Relaxed structures from a DFT study of interstitial H in amorphous In-Ga-Zn oxide (In:Ga:Zn = 2:1:1)

They can include metastable forms and reference structures, such as a clean host or a free molecule. Learned potentials proposed many of the starting structures, and made any amorphous part.

A periodic cell (Ga18HIn36O99Zn18, charge -1), relaxed in r2SCAN:
172
Lattice="13.0108 0 0 0 13.0108 0 0 0 13.0108" pbc="T T T"
Zn 5.059 6.112 0.069
In 12.261 0.57 0.245
O 8.998 7.248 0.25
O 5.949 10.018 0.17
Zn 3.365 3.414 0.282
Zn 7.859 5.604 0.383
O 11.648 6.827 0.415
O 7.377 2.951 0.606
Zn 10.52 11.029 0.658
O 12.736 4.131 0.829
In 1.302 10.653 0.791
Ga 7.495 1.124 0.967
O 6.521 7.111 0.972
O 6.368 12.663 1.021
O 4.26 4.806 1.196
Ga 0.167 5.894 1.175
O 3.241 9.896 1.258
Zn 10.911 3.517 1.416
O 9.398 4.857 1.373
Zn 2.432 7.824 1.481
O 0.613 8.733 1.521
Zn 0.801 2.697 1.749
O 2.747 2.35 1.762
O 12.381 11.127 1.801
Zn 6.146 11.003 2.035
In 3.321 0.429 2.098
In 10.199 6.836 2.074
O 12.712 1.026 2.186
O 1.684 6.176 2.257
O 9.84 11.775 2.371
O 10.474 8.885 2.519
O 8.271 1.44 2.612
In 8.344 3.539 2.64
O 1.88 11.897 2.559
Zn 12.315 9.357 2.811
O 12.059 6.044 2.908
In 6.833 7.762 2.918
Ga 0.075 12.417 2.903
Ga 4.766 4.844 2.972
O 7.669 9.883 3.011
O 4.647 12.142 3.043
Zn 9.681 0.413 3.241
O 6.35 3.941 3.151
O 5.303 9.45 3.195
O 10.56 3.136 3.324
Ga 9.458 10.209 3.285
O 8.504 6.571 3.434
In 3.364 10.354 3.382
O 0.824 3.42 3.558
O 5.179 6.597 3.598
O 2.669 8.298 3.767
In 0.833 6.928 3.969
In 12.076 4.347 4.25
O 2.905 1.04 4.26
Ga 2.378 2.867 4.308
O 3.737 4.135 4.329
O 12.943 8.707 4.569
Ga 4.078 7.604 4.699
Ga 6.387 9.877 4.696
O 12.94 12.253 4.68
Zn 6.507 3.165 4.864
O 8.456 3.833 4.896
In 4.747 12.947 5.036
Ga 8.709 5.745 5.086
O 10.013 10.456 5.05
O 9.75 0.538 5.226
Zn 1.773 12.681 5.275
O 6.41 1.286 5.384
O 7.521 8.603 5.398
O 3.246 11.286 5.353
O 6.403 11.545 5.4
O 10.495 5.766 5.514
O 0.201 5.702 5.621
In 10.014 2.646 5.712
O 4.965 8.962 5.703
In 11.304 11.928 5.882
O 11.969 3.122 6.002
In 7.87 12.859 6.033
O 2.182 3.071 6.192
O 3.996 6.555 6.244
Ga 0.469 9.039 6.272
O 7.523 6.077 6.409
O 5.745 3.763 6.522
In 3.773 4.479 6.612
In 8.955 9.414 6.654
Ga 11.629 6.452 6.776
O 2.201 8.879 6.836
O 4.211 0.474 7.019
In 6.06 7.5 6.987
O 12.521 10.452 7.026
O 1.274 0.087 7.053
In 3.877 10.198 7.142
In 0.507 4.068 7.162
O 8.956 11.463 7.289
O 12.843 7.707 7.436
In 5.58 1.909 7.539
O 10.225 8.043 7.641
O 9.282 2.83 7.712
O 11.469 12.99 7.732
In 2.534 1.496 7.831
O 7.217 0.552 7.937
In 7.179 4.672 7.942
O 2.263 5.281 8.051
In 2.901 7.282 8.052
O 11.886 5.18 8.19
O 7.459 8.658 8.191
O 4.647 8.521 8.37
In 0.707 11.667 8.365
O 3.881 3.009 8.476
O 5.675 5.979 8.525
O 5.421 10.968 8.621
Ga 10.076 12.174 8.597
O 0.957 2.628 8.684
In 11.826 8.951 8.823
Zn 12.469 1.36 8.9
Zn 8.787 7.349 8.9
O 2.706 10.887 8.871
Ga 8.277 1.842 8.951
O 6.709 2.905 9.017
O 8.768 5.465 9.06
Zn 7.014 12.116 9.192
In 10.26 4.034 9.296
Ga 6.19 9.335 9.435
O 10.687 10.673 9.448
O 9.127 0.277 9.67
O 0.318 10.136 9.77
O 3.34 0.428 9.923
In 2.659 4.059 9.886
Zn 12.68 5.915 9.892
Ga 4.188 11.726 9.881
O 2.252 7.834 9.998
O 0.323 12.957 9.996
O 11.388 2.376 10.131
Ga 2.106 9.678 10.336
O 7.548 10.618 10.323
Zn 5.599 6.342 10.383
O 11.964 7.61 10.49
O 8.749 2.843 10.563
O 0.868 4.705 10.698
O 9.038 8.066 10.715
O 5.701 12.587 10.771
O 6.044 8.204 10.924
O 11.063 4.974 11.029
O 3.795 5.574 10.989
In 9.573 10.057 11.042
In 4.848 1.517 11.164
O 3.754 10.4 11.184
Zn 12.454 11.4 11.175
In 1.829 0.702 11.396
In 9.889 1.262 11.444
O 3.073 2.699 11.536
In 6.915 3.254 11.57
Ga 2.577 6.832 11.555
In 12.469 3.494 11.731
In 10.317 6.742 11.716
O 6.614 5.326 11.885
O 1.491 9.461 12.067
O 10.938 12.481 12.104
O 11.407 9.9 12.228
In 7.057 11.723 12.235
O 8.213 0.488 12.397
In 12.813 8.329 12.44
O 0.641 1.954 12.512
In 7.416 8.494 12.541
O 0.79 12.212 12.539
O 1.145 6.643 12.65
Ga 4.246 9.47 12.73
H 4.002 12.406 12.733
O 3.589 0.256 12.894
O 3.753 7.657 12.852
O 8.634 10.335 12.869
O 10.928 2.261 12.975

A periodic cell (Ga18HIn36O99Zn18, charge -1), relaxed in HSE06:
172
Lattice="13.0108 0 0 0 13.0108 0 0 0 13.0108" pbc="T T T"
Zn 5.059 6.124 0.094
In 12.278 0.594 0.216
O 5.949 10.013 0.165
Zn 3.401 3.393 0.29
O 9.002 7.239 0.255
Zn 7.853 5.609 0.387
O 11.646 6.844 0.421
O 7.357 2.936 0.609
Zn 10.509 11.053 0.651
O 12.748 4.132 0.806
In 1.303 10.659 0.78
Ga 7.49 1.118 0.961
O 6.528 7.131 0.975
O 6.387 12.644 1.021
Ga 0.163 5.898 1.149
O 4.288 4.795 1.21
O 3.238 9.906 1.252
Zn 10.909 3.533 1.387
O 9.379 4.855 1.386
Zn 2.429 7.849 1.492
O 0.612 8.746 1.497
Zn 0.812 2.704 1.745
O 2.752 2.335 1.758
O 12.389 11.127 1.803
Zn 6.149 10.99 2.033
In 3.311 0.421 2.104
O 12.749 1.022 2.145
In 10.194 6.829 2.082
O 1.664 6.195 2.238
O 9.84 11.736 2.398
O 8.283 1.44 2.592
O 10.479 8.853 2.586
O 1.884 11.889 2.556
In 8.362 3.525 2.651
Zn 12.318 9.357 2.794
O 12.056 6.028 2.901
In 6.84 7.762 2.918
Ga 0.084 12.423 2.885
Ga 4.797 4.84 2.98
O 7.675 9.846 3.029
O 4.639 12.153 3.048
O 6.386 3.954 3.173
O 5.307 9.462 3.209
Zn 9.618 0.358 3.271
O 10.569 3.152 3.296
Ga 9.46 10.181 3.324
O 8.507 6.587 3.448
In 3.375 10.358 3.379
O 0.843 3.414 3.557
O 5.19 6.605 3.591
O 2.685 8.298 3.756
In 0.822 6.927 3.944
In 12.088 4.319 4.212
O 2.912 1.036 4.259
Ga 2.396 2.86 4.3
O 3.749 4.129 4.318
O 12.977 8.704 4.554
Ga 4.086 7.604 4.694
Ga 6.386 9.88 4.71
O 12.934 12.296 4.663
Zn 6.531 3.169 4.885
O 8.487 3.832 4.908
In 4.754 12.946 5.037
Ga 8.716 5.753 5.095
O 9.986 10.504 5.092
O 9.72 0.549 5.243
Zn 1.779 12.671 5.274
O 6.412 1.286 5.389
O 7.521 8.636 5.44
O 3.259 11.273 5.355
O 6.416 11.561 5.378
O 10.497 5.795 5.52
O 0.227 5.677 5.593
In 10.018 2.639 5.734
O 4.963 8.955 5.71
In 11.332 11.931 5.877
O 11.964 3.141 5.975
In 7.855 12.871 6.065
O 2.198 3.071 6.183
O 3.994 6.551 6.232
Ga 0.457 9.031 6.27
O 7.491 6.071 6.383
O 5.725 3.77 6.526
In 3.768 4.484 6.593
Ga 11.732 6.358 6.718
In 8.916 9.466 6.7
O 2.181 8.85 6.851
O 4.219 0.505 7.001
In 6.058 7.508 6.993
O 12.548 10.469 7.009
O 1.302 0.062 7.062
In 3.852 10.169 7.145
In 0.52 4.016 7.156
O 12.769 7.716 7.405
O 8.879 11.481 7.358
In 5.578 1.929 7.54
O 9.321 2.812 7.727
O 10.16 8.198 7.742
O 11.444 12.986 7.707
In 2.541 1.487 7.822
In 7.166 4.701 7.94
O 7.197 0.572 7.957
O 2.282 5.268 8.041
In 2.914 7.264 8.052
O 11.926 5.146 8.173
O 7.413 8.648 8.214
O 4.624 8.513 8.366
In 0.721 11.654 8.369
O 3.87 2.989 8.495
O 5.682 6 8.532
O 5.405 10.95 8.632
Ga 10.066 12.187 8.604
O 0.951 2.59 8.653
In 11.805 8.964 8.828
Zn 12.457 1.344 8.916
Zn 8.782 7.371 8.921
O 2.704 10.873 8.872
Ga 8.276 1.858 8.952
O 6.725 2.935 8.983
O 8.785 5.473 9.01
Zn 7.002 12.1 9.178
In 10.251 4.039 9.3
Ga 6.169 9.326 9.449
O 10.715 10.731 9.5
O 9.136 0.307 9.67
O 0.317 10.116 9.746
O 3.337 0.403 9.937
In 2.673 4.06 9.894
Zn 12.676 5.915 9.886
Ga 4.185 11.705 9.894
O 2.251 7.823 9.991
O 0.32 12.937 9.988
O 11.376 2.388 10.124
Ga 2.099 9.661 10.326
O 7.545 10.618 10.329
Zn 5.596 6.339 10.395
O 11.958 7.614 10.488
O 8.732 2.851 10.573
O 0.863 4.677 10.662
O 9.031 8.065 10.749
O 5.69 12.572 10.782
O 6.042 8.203 10.94
O 11.058 4.989 11.019
O 3.781 5.58 10.986
In 9.564 10.052 11.034
In 4.85 1.51 11.135
O 3.749 10.372 11.178
Zn 12.43 11.397 11.163
In 1.836 0.682 11.393
In 9.876 1.271 11.449
O 3.099 2.696 11.534
In 6.906 3.245 11.586
Ga 2.573 6.84 11.555
In 12.468 3.495 11.706
In 10.329 6.754 11.727
O 6.605 5.312 11.897
O 1.475 9.472 12.055
O 10.936 12.502 12.132
O 11.396 9.9 12.224
In 7.057 11.721 12.23
O 8.213 0.481 12.397
In 12.809 8.341 12.431
O 0.642 1.953 12.452
In 7.425 8.496 12.542
O 0.789 12.213 12.533
O 1.119 6.642 12.615
Ga 4.248 9.467 12.73
H 4.035 12.425 12.754
O 3.586 0.251 12.914
O 10.941 2.275 12.946
O 3.741 7.657 12.856
O 8.627 10.331 12.852

A periodic cell (Ga18In36O99Zn18), relaxed in r2SCAN:
171
Lattice="13.0108 0 0 0 13.0108 0 0 0 13.0108" pbc="T T T"
In 12.338 0.605 0.217
Zn 5.086 6.243 0.18
O 5.949 10.054 0.194
O 9.076 7.309 0.295
Zn 3.727 3.404 0.39
Zn 7.892 5.729 0.427
O 11.688 6.814 0.425
Zn 10.507 11.122 0.66
Ga 7.314 1.203 0.778
O 12.843 4.097 0.807
In 1.309 10.649 0.801
O 6.249 12.725 0.913
O 6.595 7.179 1.071
O 9.364 4.764 1.223
Ga 0.208 5.874 1.169
O 4.374 4.912 1.315
O 3.222 9.779 1.294
Zn 10.981 3.513 1.358
Zn 2.389 7.819 1.357
O 0.557 8.766 1.522
Zn 1.009 2.732 1.707
O 2.947 2.351 1.815
O 12.325 11.175 1.833
In 3.377 0.326 1.98
Zn 6.159 11.072 1.988
O 12.905 1.074 2.117
In 10.277 6.874 2.085
O 8.341 1.784 2.167
O 1.714 6.215 2.242
O 9.736 11.869 2.372
O 1.897 11.839 2.552
O 10.391 8.922 2.656
Zn 12.26 9.41 2.815
In 8.55 3.787 2.877
O 12.099 6.019 2.91
Ga 0.12 12.458 2.875
O 7.561 9.998 2.962
O 4.683 12.009 3.019
Zn 9.424 0.553 3.109
O 6.481 3.85 3.107
Ga 4.917 4.829 3.059
In 6.958 7.742 3.055
O 10.625 3.222 3.279
Ga 9.361 10.312 3.306
O 8.593 6.367 3.427
O 5.232 9.189 3.39
In 3.359 10.286 3.395
O 0.968 3.416 3.545
O 5.368 6.504 3.768
O 2.686 8.262 3.923
In 0.897 6.976 3.961
O 2.962 0.952 4.23
In 12.207 4.294 4.226
Ga 2.51 2.794 4.29
O 3.94 3.998 4.394
O 12.928 8.724 4.553
Ga 4.229 7.654 4.688
Ga 6.375 9.855 4.735
O 12.974 12.31 4.652
Zn 6.513 3.082 4.859
O 8.519 3.852 5.04
In 4.762 12.902 5.021
O 9.657 0.639 5.107
O 9.846 10.66 5.101
O 6.449 1.194 5.206
Ga 8.799 5.792 5.201
O 7.662 8.592 5.191
Zn 1.814 12.655 5.276
O 3.277 11.242 5.366
O 6.396 11.497 5.478
O 0.309 5.663 5.603
O 10.577 5.781 5.563
In 10.054 2.63 5.837
In 11.337 11.988 5.81
O 5.087 8.921 5.882
O 12.01 3.119 6.01
In 7.873 12.851 6.004
O 2.256 3.011 6.176
O 4.04 6.533 6.265
Ga 0.449 9.07 6.253
O 7.602 6.134 6.498
O 5.883 3.666 6.6
In 3.852 4.439 6.626
Ga 11.843 6.33 6.726
In 8.866 9.454 6.671
O 2.166 8.903 6.878
O 1.261 0.054 7.049
O 4.252 0.452 7.028
O 12.497 10.494 6.994
In 5.983 7.377 7.122
In 0.616 3.986 7.189
In 3.897 10.156 7.172
O 12.812 7.728 7.408
O 8.727 11.463 7.468
O 11.291 0.107 7.593
In 5.553 1.889 7.69
O 9.16 2.959 7.772
O 10.138 8.226 7.751
O 7.246 0.657 7.914
In 2.557 1.425 7.86
In 7.323 4.609 7.936
In 2.824 7.254 8.026
O 2.305 5.227 8.052
O 12.008 5.141 8.21
O 7.386 8.636 8.173
In 0.771 11.587 8.345
O 3.891 3.004 8.435
O 4.599 8.438 8.496
O 5.768 5.834 8.6
O 5.439 10.948 8.627
Ga 10.061 12.187 8.573
O 0.988 2.55 8.701
In 11.804 8.953 8.827
Zn 12.476 1.311 8.859
Zn 8.771 7.369 8.918
O 2.737 10.866 8.872
Ga 8.294 1.842 9.024
Zn 7.109 12.031 9.012
O 8.798 5.47 9.174
O 6.664 2.879 9.275
In 10.345 4.072 9.33
Ga 6.172 9.329 9.466
O 10.757 10.776 9.509
O 9.153 0.306 9.681
O 0.343 10.07 9.745
O 3.314 0.386 9.935
In 2.822 4.026 9.949
Zn 12.798 5.926 9.92
Ga 4.222 11.73 9.884
O 0.246 12.865 9.935
O 2.165 7.784 9.976
O 11.418 2.37 10.082
Ga 2.136 9.633 10.323
O 7.564 10.621 10.307
Zn 5.559 6.456 10.38
O 11.989 7.597 10.492
O 8.83 2.884 10.62
O 1.008 4.698 10.707
O 9.046 8.05 10.748
O 5.77 12.652 10.715
O 3.848 5.631 10.944
O 11.179 4.981 11.047
O 6.11 8.225 10.971
In 9.574 10.042 11.028
O 3.823 10.326 11.113
Zn 12.356 11.36 11.113
In 6.971 3.534 11.27
In 1.809 0.44 11.383
In 9.943 1.25 11.455
Ga 2.591 6.822 11.526
O 3.612 2.849 11.578
In 12.588 3.466 11.681
In 10.357 6.736 11.719
In 4.743 1.111 11.75
O 6.63 5.416 11.965
O 1.546 9.452 12.072
O 11.378 9.885 12.233
In 7.081 11.727 12.181
O 10.936 12.502 12.16
O 8.241 0.503 12.372
O 0.783 1.913 12.37
In 12.826 8.354 12.427
O 0.661 12.098 12.506
In 7.448 8.547 12.614
O 1.188 6.683 12.671
Ga 4.242 9.521 12.734
O 6.162 2.365 12.804
O 3.793 7.679 12.786
O 3.366 0.059 12.894
O 11.042 2.287 12.908
O 8.642 10.378 12.864
